Relaxed structures: P-3m1 CaMg2N2(0001) on Fd-3m Ge(111)

9 cells of CaMg2N2(0001) on 7 of Ge(111), with [2-1-10] along [2-31]; the film is strained by +0.1% and +0.1% in the plane and +0.0% along its normal. The learned potential PET-MAD placed the film on the substrate, for up to three pairs of terminations. DFT then relaxed up to 6 Å on each side of the interface, with the rest of the substrate held and the rest of the film rigid, and the same atoms of each slab alone.

The interface (27 Ca, 98 Ge, 7 H, 54 Mg and 54 N atoms), relaxed in r2SCAN+rVV10:
240
Lattice="-2.0004 10.3944 0 -8.0016 -6.9296 0 0 0 56" pbc="T T F"
H -7.991 -2.309 7.447
H -3.99 -2.309 7.447
H -5.991 1.156 7.447
H -1.99 1.156 7.447
H -7.991 4.621 7.447
H -3.99 4.621 7.447
H -1.99 8.085 7.447
Ge -7.993 -2.308 8.989
Ge -3.992 -2.308 8.989
Ge -5.992 1.157 8.989
Ge -1.992 1.157 8.989
Ge -7.993 4.622 8.989
Ge -3.992 4.622 8.989
Ge -1.992 8.086 8.989
Ge -7.994 -4.618 9.768
Ge -5.993 -1.153 9.768
Ge -1.992 -1.153 9.768
Ge -7.994 2.312 9.768
Ge -3.993 2.312 9.768
Ge -5.993 5.776 9.768
Ge -1.992 5.776 9.768
Ge -7.994 -4.619 12.213
Ge -5.994 -1.154 12.213
Ge -1.993 -1.154 12.213
Ge -7.994 2.31 12.213
Ge -3.993 2.31 12.213
Ge -5.994 5.775 12.213
Ge -1.993 5.775 12.213
Ge -5.994 -3.464 13.035
Ge -7.995 0 13.035
Ge -3.994 0 13.035
Ge -9.995 3.465 13.035
Ge -5.994 3.465 13.035
Ge -1.994 3.465 13.035
Ge -3.994 6.93 13.035
Ge -6.001 -3.465 15.484
Ge -8.002 0 15.484
Ge -4.001 0 15.484
Ge 0 0 15.484
Ge -6.001 3.465 15.484
Ge -2 3.465 15.484
Ge -4.001 6.93 15.484
Ge -8.002 -2.31 16.301
Ge -4.001 -2.31 16.301
Ge -6.001 1.155 16.301
Ge -2 1.155 16.301
Ge -8.002 4.62 16.301
Ge -4.001 4.62 16.301
Ge -2 8.084 16.301
Ge -8.002 -2.31 18.751
Ge -4.001 -2.31 18.751
Ge -6.001 1.155 18.751
Ge -2 1.155 18.751
Ge -8.002 4.62 18.751
Ge -4.001 4.62 18.751
Ge -2 8.084 18.751
Ge -8.002 -4.62 19.567
Ge -6.001 -1.155 19.567
Ge -2 -1.155 19.567
Ge -8.002 2.31 19.567
Ge -4.001 2.31 19.567
Ge -6.001 5.775 19.567
Ge -2 5.775 19.567
Ge -8.002 -4.62 22.017
Ge -6.001 -1.155 22.017
Ge -2 -1.155 22.017
Ge -8.002 2.31 22.017
Ge -4.001 2.31 22.017
Ge -6.001 5.775 22.017
Ge -2 5.775 22.017
Ge -6.001 -3.465 22.834
Ge -8.002 0 22.834
Ge -4.001 0 22.834
Ge 0 0 22.834
Ge -6.001 3.465 22.834
Ge -2 3.465 22.834
Ge -4.001 6.93 22.834
Ge -6.005 -3.488 25.298
Ge -7.996 -0.003 25.297
Ge -4.017 0.013 25.296
Ge -6.006 3.468 25.295
Ge -2 3.465 25.293
Ge -3.984 6.937 25.295
Ge -2.003 10.385 25.299
Ge -7.997 -2.318 26.101
Ge -4.003 -2.309 26.057
Ge -6.014 1.168 26.136
Ge -2.006 1.156 26.099
Ge -8.006 4.601 26.142
Ge -3.999 4.624 26.092
Ge -1.986 8.083 26.14
Ge -3.987 -2.314 28.51
Ge -7.993 -2.339 28.571
Ge -5.992 1.148 28.605
Ge -2.003 1.154 28.571
Ge -8.009 4.597 28.618
Ge -3.981 4.617 28.562
Ge -1.976 8.054 28.612
Ge -5.989 -1.186 29.349
Ge -2.007 -1.158 29.338
Ge -5.982 5.781 29.33
Ge -3.998 2.328 29.449
Ge -8.018 -4.64 29.464
Ge -1.972 5.744 29.462
Ge -8 2.299 29.611
N -8.007 2.296 31.492
Mg -7.446 -6.392 31.813
Mg -8.766 0.201 31.815
Mg -5.814 2.692 31.812
Mg -8.03 -3.112 31.972
Mg -5.347 -0.812 31.978
Mg -2.685 1.559 31.97
Mg -3.307 4.988 31.971
Mg -6.649 6.163 31.975
Mg -4.03 8.475 31.978
N -6.641 -4.64 32.739
N -4.008 -2.321 32.748
N -7.374 -1.158 32.715
N -1.319 0.011 32.71
N -4.7 1.121 32.738
N -2.008 3.452 32.728
N -5.332 4.58 32.706
N -2.683 6.952 32.743
Ca -6.014 -2.713 34.201
Ca -3.346 -0.389 34.2
Ca -6.6 0.657 34.249
Ca -0.673 1.914 34.218
Ca -4.01 3.068 34.218
Ca -7.292 4.342 34.25
Ca -1.342 5.382 34.219
Ca -4.667 6.534 34.2
Ca -2.135 8.829 34.252
N -8.672 0.386 35.826
N -6.021 2.685 35.824
N -9.337 3.831 35.825
N -8.011 -3.091 35.872
N -5.353 -0.771 35.853
N -2.676 1.532 35.871
N -3.341 4.994 35.872
N -6.679 6.136 35.853
N -3.996 8.464 35.854
Mg -6.686 -4.624 36.403
Mg -4.009 -2.32 36.383
Mg -7.35 -1.176 36.406
Mg -1.349 0.002 36.406
Mg -4.666 1.151 36.402
Mg -8.01 2.3 36.382
Mg -2.008 3.455 36.398
Mg -5.329 4.61 36.406
Mg -2.676 6.909 36.403
Mg -8.01 -3.089 38.1
Mg -5.343 -0.78 38.1
Mg -8.677 0.375 38.1
Mg -2.675 1.53 38.1
Mg -6.009 2.685 38.1
Mg -9.344 3.84 38.1
Mg -3.342 4.995 38.1
Mg -6.676 6.15 38.1
Mg -4.009 8.46 38.1
N -6.676 -4.629 38.658
N -4.009 -2.319 38.658
N -7.343 -1.164 38.658
N -1.342 -0.01 38.658
N -4.676 1.145 38.658
N -8.01 2.3 38.658
N -2.009 3.455 38.658
N -5.343 4.61 38.658
N -2.675 6.92 38.658
Ca -6.01 -2.704 40.275
Ca -3.342 -0.395 40.275
Ca -6.676 0.76 40.275
Ca -0.675 1.915 40.275
Ca -4.009 3.07 40.275
Ca -7.343 4.225 40.275
Ca -1.342 5.38 40.275
Ca -4.676 6.535 40.275
Ca -2.009 8.845 40.275
N -8.01 -3.089 41.892
N -5.343 -0.78 41.892
N -8.677 0.375 41.892
N -2.675 1.53 41.892
N -6.009 2.685 41.892
N -9.344 3.84 41.892
N -3.342 4.995 41.892
N -6.676 6.15 41.892
N -4.009 8.46 41.892
Mg -6.676 -4.629 42.451
Mg -4.009 -2.319 42.451
Mg -7.343 -1.164 42.451
Mg -1.342 -0.01 42.451
Mg -4.676 1.145 42.451
Mg -8.01 2.3 42.451
Mg -2.009 3.455 42.451
Mg -5.343 4.61 42.451
Mg -2.675 6.92 42.451
Mg -8.009 -3.09 44.137
Mg -5.342 -0.78 44.137
Mg -8.676 0.374 44.137
Mg -2.675 1.529 44.137
Mg -6.009 2.684 44.137
Mg -9.343 3.839 44.137
Mg -3.341 4.994 44.137
Mg -6.675 6.149 44.137
Mg -4.008 8.459 44.137
N -6.675 -4.631 44.682
N -4.008 -2.321 44.682
N -7.342 -1.166 44.682
N -1.341 -0.011 44.682
N -4.675 1.144 44.682
N -8.009 2.299 44.682
N -2.008 3.454 44.682
N -5.342 4.609 44.682
N -2.674 6.919 44.682
Ca -6.001 -2.701 46.306
Ca -3.334 -0.391 46.306
Ca -6.668 0.764 46.306
Ca -0.667 1.919 46.306
Ca -4.001 3.074 46.306
Ca -7.335 4.229 46.306
Ca -1.334 5.384 46.306
Ca -4.668 6.539 46.306
Ca -2 8.848 46.306
N -8.007 -3.088 47.908
N -5.34 -0.778 47.908
N -8.674 0.377 47.908
N -2.672 1.532 47.908
N -6.007 2.687 47.908
N -9.341 3.842 47.908
N -3.339 4.997 47.908
N -6.673 6.152 47.908
N -4.006 8.461 47.908
Mg -6.673 -4.627 48.497
Mg -4.006 -2.317 48.497
Mg -7.34 -1.162 48.497
Mg -1.339 -0.007 48.497
Mg -4.673 1.148 48.497
Mg -8.007 2.302 48.497
Mg -2.006 3.457 48.497
Mg -5.34 4.612 48.497
Mg -2.672 6.922 48.497

The strained slab of P-3m1 CaMg2N2(0001) alone (27 Ca, 54 Mg and 54 N atoms), relaxed in r2SCAN+rVV10:
135
Lattice="-2.0004 10.3944 0 -8.0016 -6.9296 0 0 0 30.24" pbc="T T F"
Mg -8.012 -3.092 6.892
Mg -5.345 -0.782 6.893
Mg -8.679 0.373 6.893
Mg -2.677 1.527 6.893
Mg -6.011 2.682 6.893
Mg -9.345 3.837 6.893
Mg -3.344 4.992 6.893
Mg -6.678 6.147 6.893
Mg -4.011 8.457 6.893
N -6.678 -4.632 7.495
N -4.011 -2.322 7.495
N -7.345 -1.167 7.495
N -1.344 -0.012 7.495
N -4.678 1.143 7.494
N -8.011 2.298 7.495
N -2.01 3.453 7.494
N -5.345 4.607 7.495
N -2.677 6.917 7.495
Ca -6.012 -2.706 9.08
Ca -3.345 -0.397 9.08
Ca -6.679 0.758 9.08
Ca -0.676 1.913 9.079
Ca -4.011 3.068 9.08
Ca -7.345 4.223 9.08
Ca -1.344 5.378 9.079
Ca -4.678 6.533 9.081
Ca -2.011 8.843 9.081
N -8.011 -3.091 10.692
N -5.344 -0.781 10.692
N -8.678 0.374 10.692
N -2.678 1.529 10.692
N -6.011 2.684 10.692
N -9.345 3.839 10.692
N -3.344 4.994 10.692
N -6.678 6.149 10.692
N -4.011 8.458 10.692
Mg -6.678 -4.631 11.251
Mg -4.011 -2.321 11.251
Mg -7.345 -1.166 11.251
Mg -1.344 -0.011 11.251
Mg -4.678 1.144 11.251
Mg -8.012 2.299 11.251
Mg -2.01 3.454 11.251
Mg -5.344 4.609 11.251
Mg -2.677 6.919 11.251
Mg -8.011 -3.09 12.944
Mg -5.344 -0.781 12.944
Mg -8.678 0.374 12.944
Mg -2.677 1.529 12.944
Mg -6.011 2.684 12.944
Mg -9.345 3.839 12.944
Mg -3.344 4.994 12.944
Mg -6.678 6.149 12.944
Mg -4.011 8.459 12.944
N -6.678 -4.63 13.502
N -4.011 -2.32 13.502
N -7.345 -1.165 13.502
N -1.344 -0.011 13.502
N -4.678 1.144 13.502
N -8.011 2.299 13.502
N -2.01 3.454 13.502
N -5.344 4.609 13.502
N -2.677 6.919 13.502
Ca -6.011 -2.705 15.119
Ca -3.344 -0.396 15.119
Ca -6.678 0.759 15.119
Ca -0.677 1.914 15.119
Ca -4.011 3.069 15.119
Ca -7.345 4.224 15.119
Ca -1.344 5.379 15.119
Ca -4.678 6.534 15.119
Ca -2.01 8.844 15.119
N -8.011 -3.09 16.736
N -5.344 -0.781 16.736
N -8.678 0.374 16.736
N -2.677 1.529 16.736
N -6.011 2.684 16.736
N -9.345 3.839 16.736
N -3.344 4.994 16.736
N -6.678 6.149 16.736
N -4.011 8.459 16.736
Mg -6.678 -4.63 17.295
Mg -4.011 -2.32 17.295
Mg -7.345 -1.165 17.295
Mg -1.344 -0.011 17.295
Mg -4.678 1.144 17.295
Mg -8.011 2.299 17.295
Mg -2.01 3.454 17.295
Mg -5.344 4.609 17.295
Mg -2.677 6.919 17.295
Mg -8.011 -3.091 18.981
Mg -5.343 -0.781 18.981
Mg -8.677 0.373 18.981
Mg -2.676 1.528 18.981
Mg -6.01 2.683 18.981
Mg -9.344 3.838 18.981
Mg -3.343 4.993 18.981
Mg -6.677 6.148 18.981
Mg -4.01 8.458 18.981
N -6.677 -4.631 19.526
N -4.01 -2.322 19.526
N -7.344 -1.167 19.526
N -1.342 -0.012 19.526
N -4.676 1.143 19.526
N -8.01 2.298 19.526
N -2.009 3.453 19.526
N -5.343 4.608 19.526
N -2.676 6.918 19.526
Ca -6.003 -2.702 21.15
Ca -3.336 -0.392 21.15
Ca -6.67 0.763 21.15
Ca -0.668 1.918 21.15
Ca -4.002 3.073 21.15
Ca -7.336 4.228 21.15
Ca -1.335 5.383 21.15
Ca -4.669 6.538 21.15
Ca -2.002 8.847 21.15
N -8.009 -3.089 22.752
N -5.341 -0.779 22.752
N -8.675 0.376 22.752
N -2.674 1.531 22.752
N -6.008 2.686 22.752
N -9.342 3.841 22.752
N -3.341 4.996 22.752
N -6.675 6.151 22.752
N -4.008 8.46 22.752
Mg -6.675 -4.628 23.341
Mg -4.008 -2.318 23.341
Mg -7.342 -1.163 23.341
Mg -1.341 -0.008 23.341
Mg -4.674 1.147 23.341
Mg -8.008 2.301 23.341
Mg -2.007 3.456 23.341
Mg -5.341 4.611 23.341
Mg -2.674 6.921 23.341
